Relaxed surfaces of WMoO6 (Amm2)

Miller indices refer to the conventional cell with roughly a = 7.4 Å, b = 5.5 Å, c = 5.5 Å. A slab's termination, or an adsorbate's site, needn't be the most stable one. Unless it was free, the lattice is the bulk crystal's, which may come from another functional.

A (011) slab (3 Mo, 18 O and 3 W atoms), relaxed in r2SCAN with the first 10 atoms held:
24
Lattice="3.9143 0 0 0 7.3635 0 0 0 26.6223" pbc="T T F"
O 0.349 3.682 11.284
O 0.128 0 11.424
Mo 0.531 3.682 13.001
O 2.246 3.682 13.197
O 0.22 1.847 13.309
O 0.22 5.516 13.309
O 2.104 0 13.417
W 3.86 0 13.581
O 0.316 3.682 15.198
O 0.095 0 15.338
O 0.436 3.682 7.275
Mo 0.55 3.682 8.937
O 0.276 1.752 9.149
O 0.276 5.611 9.149
O 2.282 3.682 9.216
O 2.156 0 9.46
W 0.002 0 9.704
Mo 0.464 3.682 16.906
O 2.178 3.682 17.17
O 2.056 0 17.395
O 0.147 1.93 17.437
O 0.147 5.433 17.437
W 3.839 0 17.665
O 0.013 0 19.348

A (110) slab (5 Mo, 30 O and 5 W atoms), relaxed in r2SCAN with the first 14 atoms held:
40
Lattice="5.5589 0 0 0 9.1982 0 0 0 25.764" pbc="T T F"
O 1.874 2.14 11.754
O 4.653 2.103 11.804
O 0.356 4.416 11.775
O 1.619 6.736 11.759
O 4.398 6.706 11.799
O 3.135 9.025 11.783
Mo 3.573 1.296 12.882
W 5.529 5.895 12.882
O 1.874 0.451 14.01
O 4.653 0.489 13.96
O 3.135 2.764 13.981
O 1.619 5.054 14.005
O 4.398 5.084 13.965
O 0.356 7.374 13.989
O 3.933 5.056 6.922
O 5.551 0.153 7.082
O 0.028 6.899 8.329
Mo 4.505 5.482 8.44
W 0.051 9.01 8.742
O 5.186 4.068 9.247
O 4.026 8.651 9.447
O 0.382 1.484 9.474
O 3.146 6.177 9.507
O 2.186 3.64 9.661
O 1.574 8.36 9.661
Mo 0.931 3 10.566
W 2.787 7.56 10.741
W 2.787 4.229 15.023
Mo 0.931 8.789 15.198
O 1.574 3.43 16.103
O 2.186 8.15 16.103
O 0.382 1.108 16.29
O 4.026 3.138 16.317
O 3.146 5.613 16.257
O 5.186 7.721 16.517
W 0.051 2.78 17.023
Mo 4.505 6.308 17.324
O 0.028 4.891 17.435
O 5.551 2.438 18.682
O 3.933 6.734 18.842

A (111) slab (8 Mo, 48 O and 8 W atoms), relaxed in r2SCAN with the first 26 atoms held:
64
Lattice="7.8285 0 0 0.033 8.3392 0 0 0 28.5647" pbc="T T F"
O 2.137 6.569 11.788
O 6.051 6.569 11.788
W 3.893 6.492 11.933
W 7.808 6.492 11.933
O 0.253 8.251 12.56
O 4.167 8.251 12.56
Mo 0.531 1.676 13.149
Mo 4.445 1.676 13.149
O 2.246 1.584 13.322
O 6.16 1.584 13.322
O 0.128 5.667 13.485
O 4.043 5.667 13.485
O 0.22 3.151 14.282
O 4.134 3.151 14.282
O 0.316 0.645 15.089
O 4.231 0.645 15.089
O 2.104 4.732 15.244
O 6.018 4.732 15.244
W 3.86 4.655 15.389
W 7.775 4.655 15.389
O 0.22 6.414 16.017
O 4.134 6.414 16.017
Mo 0.531 8.178 16.605
Mo 4.445 8.178 16.605
O 2.246 8.086 16.778
O 6.16 8.086 16.778
O 3.434 7.879 7.228
O 0.923 7.678 7.287
O 6.103 8.304 8.028
O 0.317 4.401 8.197
O 4.433 4.501 8.194
W 0.02 0.034 8.559
W 4.293 0.099 8.55
O 0.538 1.728 8.829
O 3.936 1.834 8.827
Mo 0.565 3.599 9.645
Mo 4.479 3.619 9.616
O 6.186 3.212 9.757
O 2.304 3.554 9.806
O 0.26 7.416 10.024
O 4.005 7.457 9.985
O 0.19 4.951 10.844
O 4.268 4.978 10.84
O 0.366 2.406 11.582
O 4.256 2.412 11.595
O 0.102 3.883 16.947
O 4.006 3.889 16.954
O 0.124 1.318 17.697
O 4.147 1.344 17.693
O 0.409 7.188 18.605
O 4.107 7.22 18.55
O 2.058 2.814 18.734
O 5.989 3.018 18.773
W 3.839 2.725 18.913
W 7.757 2.707 18.929
O 0.34 4.487 19.714
O 3.927 4.557 19.704
Mo 0.056 6.239 20.023
Mo 4.346 6.285 19.998
O 7.804 1.797 20.355
O 4.011 1.857 20.356
O 6.113 6.441 20.539
O 3.441 6.918 21.248
O 0.96 6.756 21.327

A (010) slab (4 Mo, 24 O and 4 W atoms), relaxed in r2SCAN with the first 12 atoms held:
32
Lattice="5.5589 0 0 0 7.3635 0 0 0 25.7144" pbc="T T F"
W 2.75 0 11.479
O 3.135 1.847 11.479
Mo 3.573 3.682 11.479
O 3.135 5.516 11.479
O 1.619 0 12.832
O 4.653 3.682 12.826
O 4.398 0 12.882
O 1.874 3.682 12.888
W 5.529 0 14.235
O 0.356 1.847 14.235
Mo 0.794 3.682 14.235
O 0.356 5.516 14.235
O 4.389 0 7.444
O 2.001 3.682 7.463
O 0.389 1.841 8.585
O 0.389 5.523 8.585
Mo 0.907 3.682 8.731
W 5.448 0 8.772
O 1.659 0 10.083
O 1.874 3.682 10.149
O 4.624 3.682 10.097
O 4.391 0 10.16
O 1.612 0 15.554
O 4.438 0 15.631
O 1.845 3.682 15.617
O 4.653 3.682 15.565
W 2.669 0 16.943
Mo 3.686 3.682 16.984
O 3.169 1.841 17.13
O 3.169 5.523 17.13
O 1.61 0 18.271
O 4.78 3.682 18.251
